Relaxed structures from a DFT study of a vacancy of Ga next to a vacancy of O in Ga2O3 (C2/m); on the Ga site with 4 O at a mean 1.84 Å and the O site with 3 Ga at a mean 1.91 Å

They can include metastable forms, forms that only their symmetry keeps from distorting, and reference structures, such as a clean host or a free molecule. Many lattices were held, and may come from another functional. Learned potentials proposed many of the starting structures, and made any amorphous part.

A supercell with the defect (67 Ga and 101 O atoms, net moment 1 μB), relaxed in HSE06:
168
Lattice="-3.3507 -4.5598 -11.2842 -1.3888 -12.1593 5.641 -10.8679 6.0797 -5.6454" pbc="T T T"
Ga -13.561 -1.501 -15.272
Ga -13.55 1.506 -15.278
O -13.065 -4.55 -13.49
O -13.087 -1.511 -13.502
O -13.086 1.511 -13.5
Ga -10.154 -3.19 -12.912
Ga -10.158 -0.055 -12.945
O -9.197 -1.59 -12.662
O -9.128 -4.657 -12.597
Ga -13.297 -6.068 -12.316
Ga -13.393 -3.034 -12.33
Ga -13.404 -0.007 -12.337
O -5.372 -4.547 -11.65
O -11.528 -3.032 -11.653
O -11.504 -0.01 -11.654
O -11.504 -6.078 -11.485
Ga -9.487 -6.084 -11.298
O -7.465 -6.088 -11.086
O -13.591 -7.622 -10.911
O -13.591 -4.538 -10.919
O -7.432 -3.037 -10.909
O -13.566 -1.511 -10.925
Ga -11.656 -10.615 -10.254
Ga -5.667 -6.085 -10.258
Ga -11.65 -1.552 -10.257
Ga -11.731 -7.572 -10.172
Ga -11.726 -4.588 -10.173
Ga -5.577 -3.054 -10.246
Ga -11.668 1.491 -10.246
O -9.827 -7.501 -9.974
O -9.824 -4.669 -9.964
O -3.699 -6.077 -9.915
O -9.747 -1.605 -9.884
O -9.761 1.466 -9.909
Ga -8.81 -8.968 -9.647
Ga -8.801 -3.208 -9.643
Ga -8.78 -0.072 -9.632
O -11.998 -12.14 -9.079
O -12.041 -9.127 -9.065
O -5.952 -7.592 -9.077
O -5.959 -4.576 -9.077
O -12.053 -3.039 -9.062
O -5.898 -1.527 -9.075
O -12.003 -0.027 -9.087
O -11.964 3.021 -9.094
O -12.178 -6.079 -8.984
O -8.332 -12.191 -7.862
O -8.319 0.01 -7.853
O -8.375 -9.093 -7.836
O -8.372 -3.086 -7.828
Ga -5.415 -13.668 -7.291
Ga -5.405 -10.651 -7.294
Ga -11.55 -9.15 -7.313
Ga -5.439 -7.603 -7.326
Ga -11.562 -6.089 -7.293
Ga -5.435 -4.561 -7.332
Ga -11.57 -3.035 -7.307
Ga -5.425 -1.518 -7.313
Ga -11.578 -0.007 -7.306
Ga -11.563 3.035 -7.302
O -10.535 -7.6 -7.052
O -4.409 -12.16 -7.003
O -10.568 -10.67 -7.002
O -4.455 -9.108 -7.007
O -4.466 -6.08 -7.007
O -10.544 -4.57 -7.047
O -4.462 -3.051 -7
O -10.572 -1.524 -6.999
O -10.575 1.508 -7.011
O -10.567 4.553 -7.028
Ga -8.684 -13.722 -6.682
Ga -8.654 -10.698 -6.727
Ga -2.53 -3.046 -6.701
Ga -8.659 -1.483 -6.72
Ga -8.674 1.528 -6.675
Ga -8.739 -7.786 -6.498
Ga -8.754 -4.378 -6.485
O -6.843 -7.542 -6.074
O -6.834 -4.591 -6.06
O -6.772 -13.673 -6.012
O -6.783 -10.624 -6.013
O -12.887 -9.122 -6.022
O -12.896 -6.079 -5.999
O -6.781 -1.541 -6.026
O -6.779 1.524 -6.003
O -8.868 -6.07 -5.4
O -8.829 -12.176 -5.288
O -2.69 -4.558 -5.283
O -2.689 -1.524 -5.297
O -8.822 -0.008 -5.26
O -8.834 3.038 -5.258
O -8.836 -9.171 -5.205
O -8.835 -2.975 -5.193
Ga -6.948 -12.182 -4.601
Ga -6.928 -9.157 -4.551
Ga -13.068 -7.608 -4.602
Ga -6.912 -6.072 -4.611
Ga -6.892 -3.041 -4.597
Ga -6.916 0.061 -4.619
Ga -6.947 3.055 -4.561
O -5.057 -15.208 -4.26
O -5.046 -12.158 -4.265
O -5.036 -9.107 -4.279
O -11.128 -7.621 -4.317
O -5.02 -6.077 -4.299
O -11.131 -4.552 -4.316
O -5.022 -3.035 -4.276
O -11.169 -1.498 -4.273
O -5.032 0.002 -4.268
O -11.181 1.527 -4.268
Ga -4.063 -13.686 -3.986
Ga -4.051 -10.642 -3.982
Ga -4.025 -7.596 -3.979
Ga -10.188 -6.086 -3.986
Ga -4.025 -4.562 -3.987
Ga -4.026 -1.509 -4.001
Ga -10.184 0.021 -3.97
Ga -10.214 -9.167 -3.929
Ga -10.223 -3.013 -3.915
O -7.291 -7.582 -3.473
O -7.258 -4.543 -3.46
O -7.342 -1.495 -3.477
O -7.279 -10.659 -3.424
O -7.249 1.514 -3.418
O -3.421 -1.526 -2.3
O -3.622 -13.685 -2.208
O -3.629 -10.624 -2.199
O -9.712 -9.121 -2.183
O -3.609 -7.581 -2.2
O -9.713 -6.083 -2.229
O -3.552 -4.567 -2.227
O -9.7 -3.036 -2.184
O -3.555 1.517 -2.227
Ga -6.817 -10.622 -1.652
Ga -6.836 -7.535 -1.676
Ga -6.818 -4.41 -1.648
O -5.846 -12.152 -1.352
O -5.862 -9.078 -1.395
O -5.862 -6.008 -1.406
O -11.952 -4.561 -1.387
O -5.784 -2.951 -1.328
Ga -3.922 -12.158 -1.057
Ga -3.885 -3.017 -1.117
Ga -3.88 -0.035 -1.119
Ga -3.945 -9.102 -1.046
Ga -10.052 -7.588 -1.031
Ga -3.96 -6.053 -1.034
Ga -10.045 -4.558 -1.03
O -2.037 -9.127 -0.368
O -8.166 -7.586 -0.368
O -2.045 -6.091 -0.363
O -8.182 -4.573 -0.378
O -2.024 -3.064 -0.364
O -4.095 -10.635 0.364
O -4.102 -7.599 0.361
O -10.232 -6.092 0.362
O -4.089 -4.574 0.372
Ga -2.207 -10.634 1.046
Ga -2.217 -7.586 1.049
Ga -2.232 -4.56 1.047
O -6.418 -9.096 1.353
O -6.402 -6.011 1.385
Ga -5.45 -7.553 1.65
Ga -5.438 -10.617 1.657
O -2.489 -12.16 2.197
O -2.506 -9.117 2.207
O -2.545 -6.081 2.223
Ga -2.076 -12.161 3.984
